Relaxed surfaces of C2Hf2NTa (R-3m)

Miller indices refer to the conventional cell with roughly a = 3.2 Å, c = 47.8 Å. A slab's termination, or an adsorbate's site, needn't be the most stable one. Unless it was free, the lattice is the bulk crystal's, which may come from another functional.

A (0 1 -1 14) slab (20 C, 20 Hf, 10 N and 10 Ta atoms), relaxed in r2SCAN:
60
Lattice="3.1952 0 0 0 20.4779 0 0 0 24.8202" pbc="T T F"
C 1.598 8.58 7.699
N 1.598 11.93 7.843
Ta 0 7.084 7.896
Hf 0 10.257 7.885
Hf 0 13.596 7.989
C 1.598 15.269 7.968
Hf 0 16.877 8.183
N 1.598 18.519 8.234
C 0 4.933 8.262
C 1.598 1.351 8.442
Hf 0 20.263 8.435
Ta 0 2.943 8.92
Ta 1.598 5.387 9.787
C 0 7.028 9.968
Hf 1.598 8.582 10.044
N 0 10.233 10.004
Hf 1.598 11.887 10.157
C 0 13.492 10.159
Hf 1.598 15.084 10.291
N 0 16.782 10.299
C 1.598 3.25 10.384
Hf 1.598 18.459 10.525
C 0 19.999 10.579
Ta 1.598 1.118 10.857
Ta 0 3.658 11.943
C 1.598 5.279 12.094
Hf 0 6.82 12.152
N 1.598 8.485 12.289
C 0 1.514 12.41
Hf 0 10.155 12.362
C 1.598 11.753 12.41
Hf 0 13.351 12.458
N 1.598 15.021 12.531
Hf 0 16.687 12.669
C 1.598 18.228 12.727
Ta 0 19.849 12.877
Ta 1.598 1.911 13.963
C 0 3.508 14.241
Hf 1.598 5.048 14.295
C 1.598 20.257 14.436
N 0 6.724 14.522
Hf 1.598 8.423 14.529
C 0 10.015 14.661
Hf 1.598 11.619 14.663
N 0 13.273 14.816
Hf 1.598 14.924 14.776
C 0 16.479 14.852
Ta 1.598 18.12 15.033
Ta 0 0.086 15.9
C 1.598 1.677 16.378
Hf 0 3.244 16.385
N 1.598 4.987 16.587
Hf 0 6.629 16.637
C 0 18.574 16.558
Hf 0 9.911 16.832
C 1.598 8.238 16.852
Hf 0 13.249 16.935
Ta 0 16.423 16.924
N 1.598 11.577 16.978
C 1.598 14.926 17.121

A (01-18) slab (20 C, 20 Hf, 10 N and 10 Ta atoms), relaxed in r2SCAN:
60
Lattice="3.1952 0 0 0 17.5226 0 0 0 27.8033" pbc="T T F"
C 1.598 15.663 7.734
Ta 0 17.178 7.864
Hf 0 14.176 8.151
N 1.598 12.534 8.346
Hf 0 10.985 8.681
C 1.598 9.399 8.81
C 1.598 0.633 8.934
Hf 0 7.82 9.201
N 1.598 6.211 9.415
Hf 0 4.603 9.799
C 1.598 3.094 9.986
Ta 1.598 16.155 10.102
Ta 0 1.462 10.24
C 0 14.523 10.287
Hf 1.598 13.035 10.629
N 0 11.39 10.781
Hf 1.598 9.758 11.126
C 0 8.198 11.344
C 0 16.965 11.435
Hf 1.598 6.656 11.697
N 0 5.007 11.892
Hf 1.598 3.359 12.227
C 0 1.864 12.5
Ta 0 14.978 12.542
Ta 1.598 0.269 12.767
C 1.598 13.375 12.81
Hf 0 11.856 13.097
N 1.598 10.232 13.347
Hf 0 8.598 13.604
C 1.598 7.035 13.902
C 1.598 15.797 13.902
Hf 0 5.472 14.2
N 1.598 3.838 14.456
Hf 0 2.215 14.707
C 1.598 0.696 14.994
Ta 1.598 13.802 15.036
C 0 12.206 15.304
Ta 0 16.615 15.261
Hf 1.598 10.712 15.576
N 0 9.063 15.911
Hf 1.598 7.414 16.107
C 0 14.628 16.369
C 0 5.873 16.46
Hf 1.598 4.313 16.677
N 0 2.68 17.022
Hf 1.598 1.036 17.174
C 0 17.07 17.517
Ta 0 12.609 17.563
Ta 1.598 15.438 17.702
C 1.598 10.977 17.817
Hf 0 9.467 18.004
N 1.598 7.86 18.389
Hf 0 6.251 18.603
C 1.598 13.438 18.87
C 1.598 4.672 18.993
Hf 0 3.086 19.122
N 1.598 1.536 19.457
Hf 0 17.417 19.652
Ta 0 14.415 19.939
C 1.598 15.93 20.069

A (0 1 -1 11) slab (20 C, 20 Hf, 10 N and 10 Ta atoms), relaxed in r2SCAN with the first 22 atoms held:
60
Lattice="3.1952 0 0 1.5976 18.8556 0 0 0 25.8039" pbc="T T F"
C 1.598 12.649 11.307
C 3.195 8.935 12.219
Ta 1.598 10.565 12.165
Hf 1.598 7.388 12.325
Hf 1.598 4.069 12.395
N 3.195 5.733 12.363
C 3.195 2.477 12.473
Hf 1.598 0.885 12.551
Hf 3.195 16.422 12.621
N 1.598 18.077 12.583
C 1.598 14.874 12.727
Ta 3.195 13.245 12.781
C 3.195 11.16 13.639
Ta 3.195 9.076 14.497
C 1.598 7.446 14.551
Hf 3.195 2.58 14.728
N 1.598 4.244 14.695
Hf 3.195 5.899 14.657
C 1.598 0.988 14.805
N 3.195 16.588 14.916
Hf 1.598 18.252 14.883
Hf 1.598 14.933 14.953
C 3.195 11.914 7.443
C 3.195 5.498 7.734
N 3.195 8.696 7.684
Hf 1.597 10.378 7.687
Hf 1.597 7.09 7.809
Ta 1.597 13.439 7.801
N 3.195 2.22 7.9
Hf 1.598 3.864 7.911
C 1.598 17.79 8.01
Hf 1.598 0.578 8.064
Ta 3.196 16.293 8.271
C 3.195 14.128 9.05
N 1.597 7.215 9.943
C 1.598 10.398 9.858
Ta 3.195 12.025 9.876
Hf 3.195 8.877 9.998
C 1.598 3.967 10.087
Hf 3.195 5.551 10.081
N 1.598 0.723 10.191
Hf 3.195 2.388 10.221
Hf 1.598 17.93 10.341
C 3.195 16.389 10.397
Ta 1.598 14.769 10.48
Ta 1.598 11.787 15.044
C 3.195 13.403 15.093
C 1.598 9.698 15.889
Hf 1.598 4.369 16.885
C 3.195 5.853 16.918
Ta 1.598 7.652 16.921
Hf 1.597 1.071 17.006
N 3.195 2.682 17.023
Hf 3.195 16.698 17.107
Ta 3.195 10.273 17.225
C 1.598 18.289 17.186
Hf 3.195 13.397 17.265
N 1.598 15.113 17.25
C 1.598 11.879 17.491
C 3.195 8.418 18.042

A (0 1 -1 11) slab (40 C, 40 Hf, 20 N and 20 Ta atoms), relaxed in r2SCAN:
120
Lattice="6.3904 0 0 1.5976 18.8556 0 0 0 26.6618" pbc="T T F"
C 4.794 1.063 7.839
C 1.61 16.417 8.335
C 4.784 16.417 8.334
N 1.6 13.175 8.507
N 4.792 13.174 8.51
Hf 3.197 14.865 8.529
Hf 6.392 14.899 8.522
C 1.598 9.965 8.575
C 4.794 9.964 8.573
Hf 3.195 11.565 8.634
Hf 6.392 11.57 8.633
Ta 6.39 18.053 8.632
Ta 3.197 17.916 8.712
C 1.598 3.405 8.84
N 1.598 6.693 8.769
N 4.793 6.692 8.768
Hf 3.195 8.325 8.758
Hf 6.391 8.325 8.758
Hf 3.195 5.033 8.937
Hf 6.391 5.033 8.937
C 4.792 3.526 8.974
Ta 3.213 1.837 9.058
Ta 6.374 1.836 9.06
C 1.597 18.596 9.977
C 4.794 18.598 9.978
C 3.198 14.872 10.694
C 6.389 14.892 10.684
N 3.197 11.681 10.758
N 6.389 11.683 10.758
Hf 1.595 13.352 10.815
Hf 4.798 13.357 10.817
Ta 1.629 16.501 10.764
Ta 4.763 16.502 10.764
C 3.196 8.429 10.929
C 6.39 8.429 10.929
Hf 1.598 10.011 10.907
Hf 4.793 10.016 10.914
N 3.191 5.183 11.066
N 6.395 5.182 11.066
Hf 1.598 6.846 11.089
Hf 4.793 6.844 11.088
Hf 1.597 3.506 11.218
Hf 4.793 3.505 11.201
C 3.2 1.999 11.305
C 6.385 1.997 11.304
Ta 1.598 0.396 11.393
Ta 4.793 0.366 11.421
C 3.191 17.121 12.226
C 6.394 17.11 12.209
C 1.6 13.373 13.017
C 4.792 13.378 13.026
Ta 3.184 15.006 12.984
Ta 6.402 15.019 12.979
Hf 3.195 11.829 13.121
Hf 6.392 11.834 13.122
Hf 3.195 8.534 13.235
Hf 6.39 8.534 13.236
N 1.598 10.185 13.165
N 4.793 10.187 13.173
C 1.597 6.943 13.329
C 4.793 6.945 13.332
Hf 3.195 5.354 13.427
Hf 6.391 5.354 13.426
Hf 3.195 2.058 13.541
Hf 6.389 2.054 13.54
N 1.597 3.701 13.489
N 4.792 3.703 13.497
C 1.599 0.509 13.635
C 4.79 0.515 13.644
Ta 1.586 17.725 13.683
Ta 4.804 17.738 13.677
C 4.797 15.623 14.436
C 1.594 15.633 14.453
Ta 1.597 13.522 15.241
Ta 4.793 13.492 15.268
Hf 4.793 10.382 15.444
C 3.19 11.889 15.357
C 6.395 11.89 15.358
Hf 1.597 10.383 15.461
Hf 1.598 7.044 15.574
Hf 4.792 7.042 15.573
N 3.199 8.705 15.596
N 6.386 8.706 15.596
Hf 1.597 3.872 15.748
C 3.194 5.459 15.732
C 6.391 5.459 15.732
Hf 1.593 0.531 15.845
Hf 4.795 0.536 15.847
Hf 4.793 3.876 15.755
N 3.193 2.207 15.904
N 6.391 2.205 15.904
Ta 3.225 16.242 15.898
Ta 6.359 16.242 15.897
C 1.598 17.852 15.978
C 4.79 17.871 15.968
C 3.193 14.146 16.684
C 6.391 14.148 16.685
Ta 3.178 12.051 17.603
Ta 6.407 12.052 17.602
Hf 3.195 8.855 17.725
Hf 6.39 8.855 17.725
C 1.598 10.362 17.688
C 4.792 10.483 17.822
Hf 3.195 5.563 17.904
Hf 6.39 5.562 17.904
N 1.597 7.196 17.893
N 4.793 7.195 17.893
Ta 4.791 14.827 17.95
Hf 3.195 2.323 18.028
Hf 6.389 2.318 18.029
Ta 1.598 14.691 18.03
C 1.597 3.924 18.088
C 4.793 3.923 18.087
Hf 1.596 17.845 18.14
Hf 4.791 17.879 18.133
N 1.598 0.714 18.152
N 4.79 0.713 18.155
C 3.204 16.327 18.328
C 6.378 16.326 18.327
C 1.596 12.825 18.823
